Relaxed structures from a DFT study of these cases:
- bis(ethylcyclopentadienyl)ruthenium adsorbed on a full inhibitor layer of butanal (bound by butanal → C4H7O* + ½ H2; 3.8 per nm²) on bare Ru(0001)
- the reaction Ru(EtCp)2 → C14H17Ru* + H* (by C-H scission; Ru(EtCp)2 = bis(ethylcyclopentadienyl)ruthenium) at a full inhibitor layer of butanal (bound by butanal → C4H7O* + ½ H2; 3.8 per nm²) on bare Ru(0001)
- bis(ethylcyclopentadienyl)ruthenium adsorbed on a full inhibitor layer of butanal (bound by butanal → C4H7O* + ½ H2; 3.8 per nm²), less one molecule per cell, on bare Ru(0001)
- the reaction Ru(EtCp)2 → C14H17Ru* + H* (by C-H scission; Ru(EtCp)2 = bis(ethylcyclopentadienyl)ruthenium) at a full inhibitor layer of butanal (bound by butanal → C4H7O* + ½ H2; 3.8 per nm²), less one molecule per cell, on bare Ru(0001)

They can include metastable forms and reference structures, such as a clean host or a free molecule. Learned potentials proposed many of the starting structures, and made any amorphous part.

A slab (C38H60O6Ru101), relaxed in r2SCAN+rVV10 with the first 50 atoms held:
205
Lattice="13.485 0 0 -6.7425 11.6784 0 0 0 30" pbc="T T F"
Ru 0 1.557 6
Ru 2.697 1.557 6
Ru 5.394 1.557 6
Ru 8.091 1.557 6
Ru 10.788 1.557 6
Ru -1.349 3.893 6
Ru 1.348 3.893 6
Ru 4.045 3.893 6
Ru 6.742 3.893 6
Ru 9.439 3.893 6
Ru -2.697 6.229 6
Ru 0 6.229 6
Ru 2.697 6.229 6
Ru 5.394 6.229 6
Ru 8.091 6.229 6
Ru -4.046 8.564 6
Ru -1.349 8.564 6
Ru 1.348 8.564 6
Ru 4.045 8.564 6
Ru 6.742 8.564 6
Ru -5.394 10.9 6
Ru -2.697 10.9 6
Ru 0 10.9 6
Ru 2.697 10.9 6
Ru 5.394 10.9 6
Ru 1.348 0.779 8.126
Ru 4.045 0.779 8.126
Ru 6.742 0.779 8.126
Ru 9.439 0.779 8.126
Ru 12.136 0.779 8.126
Ru 0 3.114 8.126
Ru 2.697 3.114 8.126
Ru 5.394 3.114 8.126
Ru 8.091 3.114 8.126
Ru 10.788 3.114 8.126
Ru -1.349 5.45 8.126
Ru 1.348 5.45 8.126
Ru 4.045 5.45 8.126
Ru 6.742 5.45 8.126
Ru 9.439 5.45 8.126
Ru -2.697 7.786 8.126
Ru 0 7.786 8.126
Ru 2.697 7.786 8.126
Ru 5.394 7.786 8.126
Ru 8.091 7.786 8.126
Ru -4.046 10.121 8.126
Ru -1.349 10.121 8.126
Ru 1.348 10.121 8.126
Ru 4.045 10.121 8.126
Ru 6.742 10.121 8.126
Ru 5.398 1.55 10.247
Ru 2.686 1.557 10.233
Ru 8.085 1.56 10.242
Ru 10.8 1.553 10.222
Ru 9.439 3.879 10.246
Ru 5.397 6.215 10.245
Ru 8.072 6.237 10.238
Ru -1.349 8.558 10.236
Ru 4.041 8.564 10.246
Ru -2.692 10.881 10.233
Ru -0.015 10.908 10.246
Ru 2.691 10.891 10.229
Ru 5.387 10.899 10.243
Ru -0.003 1.561 10.268
Ru -1.346 3.883 10.269
Ru 1.346 3.89 10.26
Ru 4.044 3.884 10.25
Ru 6.732 3.89 10.296
Ru -2.701 6.237 10.262
Ru 0.004 6.218 10.256
Ru 2.683 6.232 10.265
Ru -4.055 8.557 10.277
Ru 1.343 8.554 10.256
Ru 6.745 8.551 10.253
Ru -5.408 10.895 10.266
Ru 4 0.728 12.323
Ru 9.395 0.732 12.339
Ru 1.354 0.77 12.299
Ru 6.77 0.786 12.296
Ru 12.148 0.787 12.273
Ru 2.759 3.114 12.293
Ru 5.327 3.097 12.327
Ru 8.145 3.109 12.292
Ru 10.727 3.11 12.314
Ru -1.374 5.438 12.272
Ru 1.32 5.434 12.338
Ru 4.04 5.447 12.273
Ru 9.432 5.454 12.277
Ru 0.013 7.768 12.307
Ru 2.704 7.8 12.313
Ru 8.095 7.768 12.344
Ru -4.069 10.11 12.286
Ru -1.319 10.117 12.303
Ru 1.353 10.119 12.262
Ru 6.67 10.138 12.324
Ru 4.096 10.16 12.275
Ru -0.031 3.094 12.392
Ru 6.722 5.411 12.391
Ru -2.669 7.759 12.373
Ru 5.309 7.762 12.376
O 3.939 2.798 14.114
O 9.482 2.855 14.119
H 3.16 8.529 14.137
O 5.247 10.003 14.091
C 2.856 0.601 14.231
H 1.881 1.16 14.241
C 7.973 6.113 14.231
H -0.258 7.983 14.202
C -1.296 8.521 14.178
C 8.384 0.659 14.288
H 7.401 1.196 14.322
H 8.946 5.525 14.28
C 4.073 7.871 14.289
O -1.252 9.82 14.335
H -4.078 10.067 14.312
C 3.997 1.465 14.359
C 9.529 1.52 14.351
O 1.035 5.194 14.363
O 8.068 7.422 14.358
C 5.25 8.679 14.388
C 0.833 3.893 14.473
H 1.214 10.209 14.523
C -0.433 3.265 14.583
C 6.793 5.384 14.579
H -1.171 5.921 14.591
C -2.379 7.677 14.57
H -1.291 3.923 14.686
H 12.445 1.182 14.793
H 1.71 3.303 14.759
H 3.527 5.825 14.808
H 10.381 1.174 14.935
H 6.012 6.055 14.908
H 4.827 1.139 14.989
H -3.222 8.179 15.038
H 6.078 8.352 15.019
C -3.942 10.965 14.979
H 7.683 3.493 15.05
C 1.665 11.053 15.088
H -2.818 5.646 15.165
C -1.99 6.358 15.186
H 5.934 3.551 15.263
C 3.778 6.776 15.301
H 2.707 10.771 15.274
C -0.561 1.986 15.378
C 6.861 4.118 15.397
H -2.972 10.772 15.44
H -6.051 10.96 15.477
H 0.435 1.608 15.622
H 1.704 7.317 15.595
H 4.652 6.598 15.932
C -5.084 10.887 15.983
H 3.66 4.199 16.198
C 2.609 7.186 16.193
H -0.164 11.413 16.186
C 0.885 11.186 16.393
H 11.146 2.617 16.459
H -5.055 9.934 16.515
C -1.476 6.504 16.619
H 1.734 0.02 16.713
C 12.138 2.207 16.669
H -0.596 7.15 16.652
H 2.833 8.126 16.707
C 7.068 4.442 16.88
H 2.412 6.417 16.944
H 8.045 0.31 17.008
C 3.308 3.527 16.964
H 7.963 5.055 17.019
H -1.197 5.53 17.03
H 0.915 10.257 16.967
H 12.015 1.27 17.219
H -0.829 2.914 17.32
H 1.179 4.155 17.255
H 6.213 4.982 17.294
H -2.243 6.94 17.265
H 5.114 2.277 17.386
C 1.991 3.491 17.519
H 7.191 3.528 17.468
C 4.074 2.493 17.584
C 3.242 1.812 18.533
C 1.95 2.434 18.483
H 5.674 0.365 18.72
H 4.89 6.424 18.811
H -3.468 11.391 18.814
H 1.097 2.147 19.083
Ru 3.41 3.919 19.097
C 3.61 0.611 19.349
C 5.1 0.493 19.641
C 4.42 5.795 19.553
H 2.323 6.573 19.601
H 0.258 4.43 20.015
C 3.058 5.877 19.978
H 5.467 1.391 20.143
H 6.072 4.416 20.178
H 3.044 0.634 20.285
C 5.045 4.735 20.28
H -1.437 11.31 20.278
H 0.254 6.045 20.724
C 2.827 4.866 20.968
C 0.294 4.979 20.958
C 4.065 4.166 21.153
H -0.597 4.735 21.538
C 1.56 4.628 21.731
H 4.22 3.34 21.832
H 1.531 3.579 22.04
H 1.592 5.217 22.657

A slab (C38H60O6Ru101), relaxed in r2SCAN+rVV10 with the first 50 atoms held:
205
Lattice="13.485 0 0 -6.7425 11.6784 0 0 0 30" pbc="T T F"
Ru 0 1.557 6
Ru 2.697 1.557 6
Ru 5.394 1.557 6
Ru 8.091 1.557 6
Ru 10.788 1.557 6
Ru -1.349 3.893 6
Ru 1.348 3.893 6
Ru 4.045 3.893 6
Ru 6.742 3.893 6
Ru 9.439 3.893 6
Ru -2.697 6.229 6
Ru 0 6.229 6
Ru 2.697 6.229 6
Ru 5.394 6.229 6
Ru 8.091 6.229 6
Ru -4.046 8.564 6
Ru -1.349 8.564 6
Ru 1.348 8.564 6
Ru 4.045 8.564 6
Ru 6.742 8.564 6
Ru -5.394 10.9 6
Ru -2.697 10.9 6
Ru 0 10.9 6
Ru 2.697 10.9 6
Ru 5.394 10.9 6
Ru 1.348 0.779 8.126
Ru 4.045 0.779 8.126
Ru 6.742 0.779 8.126
Ru 9.439 0.779 8.126
Ru 12.136 0.779 8.126
Ru 0 3.114 8.126
Ru 2.697 3.114 8.126
Ru 5.394 3.114 8.126
Ru 8.091 3.114 8.126
Ru 10.788 3.114 8.126
Ru -1.349 5.45 8.126
Ru 1.348 5.45 8.126
Ru 4.045 5.45 8.126
Ru 6.742 5.45 8.126
Ru 9.439 5.45 8.126
Ru -2.697 7.786 8.126
Ru 0 7.786 8.126
Ru 2.697 7.786 8.126
Ru 5.394 7.786 8.126
Ru 8.091 7.786 8.126
Ru -4.046 10.121 8.126
Ru -1.349 10.121 8.126
Ru 1.348 10.121 8.126
Ru 4.045 10.121 8.126
Ru 6.742 10.121 8.126
Ru 2.685 1.557 10.231
Ru 5.397 1.55 10.248
Ru 8.085 1.56 10.243
Ru 10.8 1.553 10.222
Ru 9.439 3.879 10.247
Ru 5.396 6.215 10.245
Ru 8.072 6.235 10.238
Ru -1.349 8.558 10.237
Ru 4.041 8.564 10.245
Ru -2.691 10.881 10.232
Ru -0.014 10.907 10.246
Ru 2.691 10.89 10.229
Ru 5.386 10.899 10.244
Ru -0.004 1.561 10.268
Ru -1.346 3.883 10.269
Ru 1.346 3.89 10.259
Ru 4.044 3.884 10.251
Ru 6.732 3.891 10.297
Ru -2.7 6.237 10.263
Ru 0.003 6.218 10.256
Ru 2.683 6.232 10.263
Ru -4.055 8.556 10.277
Ru 1.342 8.554 10.256
Ru 6.745 8.551 10.252
Ru -5.41 10.895 10.265
Ru 4.002 0.729 12.319
Ru 9.395 0.732 12.34
Ru 1.352 0.771 12.299
Ru 6.77 0.786 12.297
Ru 12.148 0.786 12.274
Ru 2.759 3.114 12.293
Ru 5.327 3.098 12.328
Ru 8.144 3.11 12.295
Ru 10.727 3.112 12.316
Ru -1.374 5.438 12.272
Ru 1.318 5.434 12.335
Ru 4.039 5.446 12.274
Ru 9.435 5.455 12.28
Ru 0.013 7.768 12.309
Ru 2.703 7.8 12.313
Ru 8.096 7.77 12.342
Ru -4.069 10.111 12.284
Ru -1.318 10.119 12.303
Ru 1.353 10.119 12.262
Ru 6.668 10.138 12.323
Ru 4.095 10.159 12.277
Ru -0.033 3.093 12.395
Ru 6.722 5.412 12.39
Ru -2.667 7.759 12.375
Ru 5.309 7.761 12.375
O 3.927 2.786 14.117
O 9.472 2.857 14.119
H 3.151 8.502 14.136
O 5.229 9.989 14.096
C 2.838 0.592 14.216
H 1.865 1.158 14.23
C 7.985 6.132 14.223
H -0.262 8 14.21
C -1.297 8.538 14.182
C 8.38 0.658 14.287
H 7.396 1.193 14.324
H 8.96 5.546 14.273
C 4.069 7.846 14.278
O -1.253 9.837 14.336
H -4.078 10.047 14.272
C 3.981 1.452 14.359
C 9.522 1.522 14.352
O 1.019 5.195 14.355
O 8.077 7.441 14.357
C 5.24 8.664 14.387
C 0.819 3.894 14.474
H 1.22 10.206 14.524
C -0.447 3.269 14.584
C 6.805 5.402 14.572
C -2.381 7.694 14.575
H -1.304 3.931 14.682
H -1.154 5.953 14.674
H 12.423 1.19 14.797
H 1.697 3.307 14.765
H 3.562 5.777 14.769
H 10.373 1.18 14.94
H 6.027 6.079 14.896
C -3.974 10.948 14.946
H 4.804 1.123 14.998
H -3.228 8.204 15.028
H 6.068 8.34 15.021
H 7.694 3.519 15.086
C 1.666 11.052 15.088
H -2.814 5.671 15.202
C -1.995 6.393 15.23
H 5.947 3.585 15.304
C 3.78 6.732 15.273
H 2.709 10.775 15.274
C -0.58 1.991 15.382
C 6.875 4.155 15.419
H -3.019 10.754 15.438
H -6.098 10.943 15.366
H 1.697 7.258 15.537
H 0.414 1.609 15.623
H 4.646 6.565 15.918
C -5.151 10.847 15.905
C 2.587 7.101 16.15
H 3.683 4.063 16.235
H -0.163 11.412 16.184
H -5.148 9.878 16.407
C 0.885 11.182 16.393
H 11.131 2.63 16.463
C 12.12 2.216 16.673
C -1.536 6.589 16.677
H -0.673 7.258 16.724
H 2.795 8.016 16.714
H -5.095 11.635 16.662
C 7.089 4.53 16.889
H 2.372 6.295 16.855
H 8.045 0.304 17.011
C 3.402 3.384 17.024
H 7.987 5.144 17.001
H 0.913 10.252 16.964
H -1.248 5.635 17.126
H 11.992 1.28 17.223
H -0.847 2.922 17.327
H 1.218 3.783 17.272
H 6.238 5.091 17.286
H -2.335 7.025 17.284
H 5.314 2.309 17.474
H 7.211 3.64 17.512
C 2.092 3.223 17.568
C 4.261 2.446 17.67
H -2.233 10.939 17.825
H -3.824 10.643 18.526
C 3.497 1.708 18.63
C 2.149 2.191 18.557
H 4.243 6.633 18.796
C -2.794 10.913 18.762
H 1.568 6.85 18.915
H 1.32 1.828 19.148
Ru 3.454 3.832 19.151
H 0.261 4.74 19.389
H -2.371 10.122 19.386
C 4.012 0.587 19.476
C 4.049 5.89 19.557
H 5.046 0.804 19.756
H -0.636 6.202 19.832
H 6.058 4.954 19.88
C 1.519 6.418 19.918
C 5.01 5.005 20.131
C 0.242 5.598 20.064
C 2.777 5.648 20.171
H 3.439 0.543 20.406
H 1.484 7.267 20.612
C 4.34 4.208 21.108
C 2.969 4.604 21.132
H 0.125 5.218 21.08
H 4.793 3.449 21.728
H 2.207 4.191 21.775

A slab (C38H60O6Ru101), relaxed in r2SCAN+rVV10 with the first 50 atoms held:
205
Lattice="13.485 0 0 -6.7425 11.6784 0 0 0 30" pbc="T T F"
Ru 0 1.557 6
Ru 2.697 1.557 6
Ru 5.394 1.557 6
Ru 8.091 1.557 6
Ru 10.788 1.557 6
Ru -1.349 3.893 6
Ru 1.348 3.893 6
Ru 4.045 3.893 6
Ru 6.742 3.893 6
Ru 9.439 3.893 6
Ru -2.697 6.229 6
Ru 0 6.229 6
Ru 2.697 6.229 6
Ru 5.394 6.229 6
Ru 8.091 6.229 6
Ru -4.046 8.564 6
Ru -1.349 8.564 6
Ru 1.348 8.564 6
Ru 4.045 8.564 6
Ru 6.742 8.564 6
Ru -5.394 10.9 6
Ru -2.697 10.9 6
Ru 0 10.9 6
Ru 2.697 10.9 6
Ru 5.394 10.9 6
Ru 1.348 0.779 8.126
Ru 4.045 0.779 8.126
Ru 6.742 0.779 8.126
Ru 9.439 0.779 8.126
Ru 12.136 0.779 8.126
Ru 0 3.114 8.126
Ru 2.697 3.114 8.126
Ru 5.394 3.114 8.126
Ru 8.091 3.114 8.126
Ru 10.788 3.114 8.126
Ru -1.349 5.45 8.126
Ru 1.348 5.45 8.126
Ru 4.045 5.45 8.126
Ru 6.742 5.45 8.126
Ru 9.439 5.45 8.126
Ru -2.697 7.786 8.126
Ru 0 7.786 8.126
Ru 2.697 7.786 8.126
Ru 5.394 7.786 8.126
Ru 8.091 7.786 8.126
Ru -4.046 10.121 8.126
Ru -1.349 10.121 8.126
Ru 1.348 10.121 8.126
Ru 4.045 10.121 8.126
Ru 6.742 10.121 8.126
Ru 10.794 1.541 10.234
Ru -0.003 1.554 10.246
Ru 2.688 1.551 10.241
Ru 5.388 1.562 10.243
Ru -1.349 3.888 10.236
Ru 1.349 3.895 10.225
Ru 9.445 3.883 10.237
Ru -0.002 6.221 10.248
Ru 8.074 6.224 10.237
Ru -1.351 8.564 10.224
Ru 1.357 8.558 10.248
Ru 6.736 8.561 10.233
Ru -5.396 10.899 10.241
Ru 8.097 1.555 10.256
Ru 4.05 3.891 10.274
Ru 6.716 3.908 10.294
Ru -2.693 6.237 10.26
Ru 2.709 6.217 10.276
Ru 5.386 6.209 10.27
Ru -4.046 8.562 10.256
Ru 4.042 8.562 10.254
Ru -2.695 10.896 10.255
Ru -0.007 10.901 10.252
Ru 2.7 10.901 10.251
Ru 5.379 10.9 10.251
Ru 1.353 0.774 12.256
Ru 6.747 0.771 12.264
Ru 12.134 0.778 12.275
Ru -0.041 3.066 12.348
Ru 2.609 3.068 12.291
Ru 8.134 3.145 12.271
Ru 10.732 3.114 12.282
Ru -1.361 5.432 12.268
Ru 1.287 5.432 12.303
Ru 9.432 5.467 12.269
Ru 0.019 7.774 12.297
Ru 2.666 7.778 12.286
Ru 5.374 7.787 12.282
Ru 8.093 7.801 12.286
Ru -4.055 10.121 12.276
Ru -1.32 10.101 12.291
Ru 1.359 10.113 12.272
Ru 6.742 10.145 12.304
Ru 4.003 0.731 12.374
Ru 9.358 0.747 12.439
Ru 5.419 3.027 12.38
Ru 6.728 5.428 12.413
Ru -2.66 7.758 12.37
Ru 4.023 10.106 12.358
Ru 4.008 5.519 12.463
H 3.982 3.905 13.154
O 9.772 3.027 14.107
H 9.043 5.84 14.212
C 8.022 6.348 14.193
H -0.265 7.874 14.209
C -1.281 8.447 14.168
C 5.401 9.415 14.238
H 7.559 1.779 14.348
O 5.439 2.331 14.341
O 0.721 5.123 14.269
O 8.023 7.651 14.308
H 5.508 8.282 14.276
O -1.197 9.749 14.316
O 6.508 10.091 14.347
C 4.897 1.107 14.393
C 9.666 1.707 14.397
C 0.75 3.8 14.361
C 3.501 0.878 14.535
C 8.396 1.077 14.478
C -0.407 2.999 14.524
C 4.105 9.944 14.53
H 12.529 0.905 14.567
H 1.725 3.354 14.62
C 6.955 5.507 14.624
C 3.65 5.789 14.636
C -2.402 7.655 14.568
H 3.089 8.071 14.584
H 5.565 0.289 14.685
H 2.918 1.775 14.741
H 2.627 6.154 14.699
H -1.325 3.536 14.756
H -1.219 5.887 14.834
H -4.783 11.067 14.792
H 4.309 6.599 14.948
H -3.129 10.467 14.931
H 0.705 1.22 14.963
H 10.493 1.296 14.978
H 6.113 6.081 15.002
H -3.233 8.225 14.984
H 2.067 9.426 14.969
H 4.154 10.936 14.977
C -0.306 1.617 15.113
H 3.736 3.656 15.061
H 8.181 3.811 15.063
C 3.071 9.027 15.125
H -2.916 5.637 15.192
C -3.784 11.303 15.183
C -2.102 6.359 15.282
H 0.664 11.001 15.278
C 7.368 4.366 15.524
C 8.117 0.093 15.589
C 3.817 4.608 15.59
H 6.548 3.667 15.669
H 2.296 11.268 15.876
H 4.836 4.583 15.978
H 6.641 1.366 16.568
C -0.677 1.564 16.593
H 1.433 6.22 16.622
C 3.316 8.759 16.607
H 8.727 5.579 16.714
C -3.875 11.428 16.705
C 7.566 0.836 16.81
H 11.795 1.944 16.755
C 2.865 4.506 16.755
C -1.819 6.603 16.766
H 4.295 8.298 16.76
C 7.866 4.92 16.86
H -0.948 7.25 16.898
H 12.858 0.538 16.965
H 2.216 0.578 16.995
H 2.568 8.086 17.027
C 1.742 5.315 17.12
H -4.278 10.511 17.14
H -2.886 11.609 17.137
H 8.286 1.577 17.168
H 0.006 2.185 17.176
H 3.297 9.695 17.176
H -1.622 5.658 17.276
H -2.671 7.085 17.252
H 7.093 5.503 17.365
H 8.171 4.114 17.531
H 7.359 0.138 17.624
H 3.595 2.575 17.61
C 2.869 3.376 17.639
C 1.058 4.687 18.209
H 5.601 6.571 18.439
C 1.757 3.482 18.532
H 0.174 5.06 18.702
H 6.215 3.861 18.792
Ru 3.078 5.159 18.854
C 4.902 6.286 19.212
H 1.492 2.778 19.308
H 3.501 8.034 19.28
C 3.788 7.064 19.653
C 5.962 3.98 19.848
H 4.576 2.322 19.959
C 4.942 5.07 19.972
H 6.267 1.872 20.232
H 6.887 4.299 20.347
C 5.515 2.641 20.418
C 3.13 6.337 20.69
C 3.841 5.115 20.889
H 2.25 6.654 21.229
H 5.359 2.695 21.497
H 3.581 4.345 21.598

A slab (C38H60O6Ru101), relaxed in r2SCAN+rVV10 with the first 50 atoms held:
205
Lattice="13.485 0 0 -6.7425 11.6784 0 0 0 30" pbc="T T F"
Ru 0 1.557 6
Ru 2.697 1.557 6
Ru 5.394 1.557 6
Ru 8.091 1.557 6
Ru 10.788 1.557 6
Ru -1.349 3.893 6
Ru 1.348 3.893 6
Ru 4.045 3.893 6
Ru 6.742 3.893 6
Ru 9.439 3.893 6
Ru -2.697 6.229 6
Ru 0 6.229 6
Ru 2.697 6.229 6
Ru 5.394 6.229 6
Ru 8.091 6.229 6
Ru -4.046 8.564 6
Ru -1.349 8.564 6
Ru 1.348 8.564 6
Ru 4.045 8.564 6
Ru 6.742 8.564 6
Ru -5.394 10.9 6
Ru -2.697 10.9 6
Ru 0 10.9 6
Ru 2.697 10.9 6
Ru 5.394 10.9 6
Ru 1.348 0.779 8.126
Ru 4.045 0.779 8.126
Ru 6.742 0.779 8.126
Ru 9.439 0.779 8.126
Ru 12.136 0.779 8.126
Ru 0 3.114 8.126
Ru 2.697 3.114 8.126
Ru 5.394 3.114 8.126
Ru 8.091 3.114 8.126
Ru 10.788 3.114 8.126
Ru -1.349 5.45 8.126
Ru 1.348 5.45 8.126
Ru 4.045 5.45 8.126
Ru 6.742 5.45 8.126
Ru 9.439 5.45 8.126
Ru -2.697 7.786 8.126
Ru 0 7.786 8.126
Ru 2.697 7.786 8.126
Ru 5.394 7.786 8.126
Ru 8.091 7.786 8.126
Ru -4.046 10.121 8.126
Ru -1.349 10.121 8.126
Ru 1.348 10.121 8.126
Ru 4.045 10.121 8.126
Ru 6.742 10.121 8.126
Ru -0.001 1.544 10.243
Ru 10.797 1.543 10.236
Ru 2.677 1.557 10.236
Ru 5.387 1.56 10.234
Ru 8.092 1.56 10.247
Ru 1.348 3.887 10.232
Ru 9.441 3.887 10.239
Ru -0.009 6.217 10.245
Ru 8.073 6.223 10.24
Ru -1.353 8.561 10.225
Ru 1.357 8.557 10.248
Ru 6.739 8.559 10.233
Ru -5.393 10.9 10.243
Ru -2.694 10.897 10.25
Ru -0.004 10.9 10.245
Ru 2.703 10.894 10.241
Ru 5.377 10.9 10.249
Ru -1.352 3.886 10.254
Ru 4.055 3.892 10.267
Ru 6.71 3.907 10.299
Ru -2.692 6.235 10.273
Ru 2.705 6.217 10.26
Ru 5.392 6.208 10.275
Ru -4.044 8.56 10.266
Ru 4.044 8.56 10.251
Ru 3.991 0.743 12.343
Ru 1.347 0.787 12.267
Ru 6.756 0.773 12.26
Ru 12.136 0.769 12.276
Ru 2.662 3.098 12.276
Ru 8.153 3.139 12.266
Ru 10.72 3.117 12.299
Ru -1.306 5.433 12.307
Ru 1.286 5.446 12.294
Ru 9.442 5.466 12.277
Ru 0.024 7.79 12.289
Ru 2.672 7.774 12.28
Ru 5.379 7.793 12.283
Ru 8.095 7.793 12.291
Ru -4.044 10.121 12.283
Ru -1.32 10.106 12.283
Ru 1.362 10.11 12.264
Ru 6.742 10.149 12.295
Ru 9.355 0.746 12.417
Ru -0.058 3.047 12.373
Ru 5.36 3.005 12.382
Ru 3.945 5.48 12.41
Ru -2.653 7.759 12.384
Ru 4.019 10.099 12.361
Ru 6.759 5.451 12.482
H 5.346 4.654 13.252
O 9.438 3.039 14.057
O 0.071 5.227 14.079
C -1.322 8.508 14.223
C 5.415 9.415 14.222
H 7.348 1.582 14.257
O 5.279 2.31 14.348
H 9.049 5.802 14.275
C 8.042 6.318 14.268
O 8.051 7.631 14.311
H -0.317 7.956 14.279
H 5.527 8.277 14.255
O -1.259 9.818 14.305
O 6.517 10.096 14.341
C 8.247 0.949 14.392
C 4.767 1.072 14.381
C 9.447 1.715 14.369
C 0.222 3.913 14.376
H -3.618 10.331 14.388
C 3.367 0.812 14.477
C -0.848 3.005 14.484
C 3.412 5.664 14.522
C 4.111 9.916 14.531
H -1.844 3.441 14.566
H 2.955 3.577 14.552
H 2.439 6.154 14.632
C -2.455 7.736 14.608
H 3.223 7.996 14.575
H 5.447 0.271 14.68
H 2.754 1.683 14.701
C 6.943 5.557 14.728
H 12.378 0.868 14.768
H 1.153 3.654 14.86
H -3.316 8.333 14.9
H -5.042 11.223 14.935
H 10.279 1.4 15
H 7.405 3.458 15.022
H 4.153 6.319 14.985
H 2.106 9.267 14.993
H 4.135 10.903 14.993
C -3.953 11.194 15.009
H 6.126 6.199 15.054
C 3.137 8.938 15.13
C 3.387 4.337 15.241
H -2.827 5.669 15.202
H 0.635 10.816 15.186
H 0.44 1.486 15.259
C -0.629 1.73 15.261
H 4.389 3.945 15.391
H -1.196 6.212 15.434
C -2.234 6.535 15.505
C 1.304 11.621 15.5
C 7.139 4.334 15.604
H 2.259 11.174 15.768
H 6.179 4.097 16.067
H 9.191 4.623 16.247
C -3.552 10.864 16.447
H 6.532 1.147 16.51
C 2.613 4.263 16.522
H -2.468 10.778 16.54
H 1.42 6.158 16.643
C 3.426 8.667 16.603
C 7.469 0.633 16.739
C 12.351 1.841 16.699
H 11.285 2.083 16.729
C 8.195 4.557 16.686
H 4.447 8.296 16.727
H -4.003 9.92 16.759
C -2.564 6.901 16.952
H 2.749 7.918 17.018
H 8.168 1.378 17.127
C 1.663 5.194 17.062
H -3.606 7.212 17.051
H -3.903 11.645 17.126
H 12.504 0.903 17.239
H 3.199 2.222 17.219
H -0.601 2.634 17.225
H 3.332 9.584 17.194
H 8.015 5.475 17.252
H -1.936 7.728 17.296
C 2.586 3.1 17.366
H 8.203 3.726 17.394
H 0.532 11.581 17.528
H -2.399 6.048 17.615
H 5.834 5.782 17.819
H 6.12 3.042 18.108
C 1.063 4.613 18.222
C 1.634 3.314 18.412
Ru 3.204 4.787 18.566
C 5.211 5.604 18.683
H 0.314 5.075 18.847
H 4.119 7.547 18.931
H 1.39 2.621 19.204
C 5.97 3.15 19.186
C 4.299 6.538 19.266
H 4.352 1.722 19.355
C 5.152 4.38 19.431
H 5.966 1.006 19.482
H 6.969 3.296 19.618
C 5.36 1.873 19.748
C 3.669 5.902 20.378
C 4.196 4.578 20.482
H 5.292 1.907 20.837
H 2.921 6.34 21.021
H 3.905 3.842 21.215
